Relaxed surfaces of INa5O6 (C2/m)

Miller indices refer to the conventional cell with roughly a = 5.7 Å, b = 9.7 Å, c = 5.6 Å, beta = 111.0°. A slab's termination, or an adsorbate's site, needn't be the most stable one. Unless it was free, the lattice is the bulk crystal's, which may come from another functional.

A (010) slab (3 I, 15 Na and 18 O atoms), relaxed in r2SCAN:
36
Lattice="5.6294 0 0 2.0618 5.3404 0 0 0 27.903" pbc="T T F"
Na 2.815 0 7.532
Na 1.031 2.67 7.553
O 4.873 1.117 7.731
O 2.818 4.223 7.731
Na 3.846 2.67 9.044
I 0 0 9.054
O 1.568 1.085 9.069
O 6.123 4.256 9.069
O 4.853 1.105 10.417
O 2.838 4.235 10.417
Na 1.031 2.67 10.702
Na 2.815 0 10.751
Na 0 0 12.327
Na 3.846 2.67 12.283
O 1.811 1.56 12.603
O 5.88 3.78 12.603
Na 2.815 0 13.952
O 5.11 1.592 13.952
I 1.031 2.67 13.952
O 2.582 3.748 13.952
O 1.811 1.56 15.3
O 5.88 3.78 15.3
Na 0 0 15.576
Na 3.846 2.67 15.62
Na 2.815 0 17.152
Na 1.031 2.67 17.201
O 4.853 1.105 17.486
O 2.838 4.235 17.486
I 0 0 18.849
O 1.568 1.085 18.834
O 6.123 4.256 18.834
Na 3.846 2.67 18.859
O 4.873 1.117 20.172
O 2.818 4.223 20.172
Na 2.815 0 20.371
Na 1.031 2.67 20.35

A (110) slab (6 I, 30 Na and 36 O atoms), relaxed in r2SCAN:
72
Lattice="7.2163 0 0 -0.042 8.6768 0 0 0 28.8737" pbc="T T F"
Na 5.657 5.482 7.67
O 7.135 1 8.166
O 3.543 5.473 8.16
Na 5.09 1.92 8.287
Na 1.501 6.355 8.294
O 3.102 2.853 8.737
O 6.6 7.111 8.801
Na 0.87 2.903 8.892
Na 4.166 7.489 9.144
O 5.446 3.951 9.348
O 1.777 8.197 9.474
I 7.215 0.006 9.731
I 3.589 4.367 9.707
O 1.741 4.797 10.016
O 5.373 0.489 10.092
Na 2.923 1.253 10.484
Na 6.515 5.573 10.617
O 0.585 1.533 10.713
O 4.151 5.858 10.722
Na 5.799 2.546 11.289
O 3.609 3.325 11.317
Na 2.137 6.852 11.355
O 7.155 7.667 11.367
Na 1.431 3.673 12.013
Na 5.092 8.239 12.171
O 6.551 4.239 12.815
O 2.921 8.577 12.818
Na 0.771 0.698 12.865
Na 4.339 5.045 12.869
O 5.962 1.7 13.484
O 2.333 6.035 13.497
Na 0.002 6.318 13.632
Na 3.631 1.986 13.651
O 1.155 2.729 14.107
O 4.748 7.069 14.114
I 6.554 3.223 14.437
I 2.925 7.561 14.437
O 4.737 3.717 14.766
O 1.102 8.053 14.759
Na 5.89 0.127 15.242
Na 2.261 4.46 15.222
O 3.559 0.41 15.377
O 7.146 4.746 15.389
Na 1.553 1.4 16.005
Na 5.121 5.748 16.009
O 6.558 2.207 16.059
O 2.929 6.546 16.055
Na 0.758 6.884 16.703
Na 4.461 2.773 16.861
O 5.911 7.456 17.507
Na 3.713 8.271 17.519
O 2.283 3.121 17.556
Na 0.093 3.9 17.585
O 1.741 0.588 18.152
O 5.307 4.913 18.161
Na 6.593 0.873 18.257
Na 2.969 5.193 18.39
O 0.519 5.957 18.782
O 4.151 1.649 18.858
I 5.893 6.44 19.143
I 2.303 2.079 19.166
O 4.073 6.925 19.4
O 0.446 2.495 19.526
Na 1.684 7.633 19.729
Na 5.022 3.543 19.981
O 2.79 3.593 20.137
O 6.467 8.012 20.073
Na 4.391 0.091 20.58
Na 0.802 4.525 20.587
O 2.349 0.973 20.713
O 5.973 5.446 20.708
Na 0.235 0.963 21.203

A (11-1) slab (3 I, 15 Na and 18 O atoms), relaxed in r2SCAN:
36
Lattice="5.6562 0 0 1.8709 6.1438 0 0 0 26.666" pbc="T T F"
O 5.467 3.337 7.441
Na 1.153 1.474 7.841
Na 1.809 4.35 7.753
O 3.056 2.612 8.532
O 3.787 5.233 8.538
I 4.612 3.569 9.067
Na 3.551 0.537 9.367
O 5.402 1.903 9.673
O 6.152 4.553 9.717
Na 2.632 5.792 10.499
Na 1.756 2.767 10.557
O 3.838 3.785 10.799
O 2.515 0.818 11.621
Na 4.582 1.89 11.925
Na 5.526 4.913 11.936
O 0.186 0.076 12.73
O 0.95 2.676 12.79
I 1.733 1.019 13.333
Na 2.669 4.091 13.333
O 3.28 1.961 13.936
O 4.387 5.505 13.876
Na 4.541 0.147 14.741
Na 5.468 3.268 14.73
O 0.951 1.219 15.045
O 1.5 4.396 15.867
Na 3.581 5.414 16.109
Na 2.705 2.389 16.167
O 4.841 3.628 16.949
O 3.72 0.135 16.993
Na 5.571 1.5 17.299
I 6.382 4.612 17.599
O 1.551 2.948 18.128
O 2.282 5.569 18.134
Na 2.314 0.563 18.825
Na 3.529 3.831 18.913
O 5.527 4.844 19.225
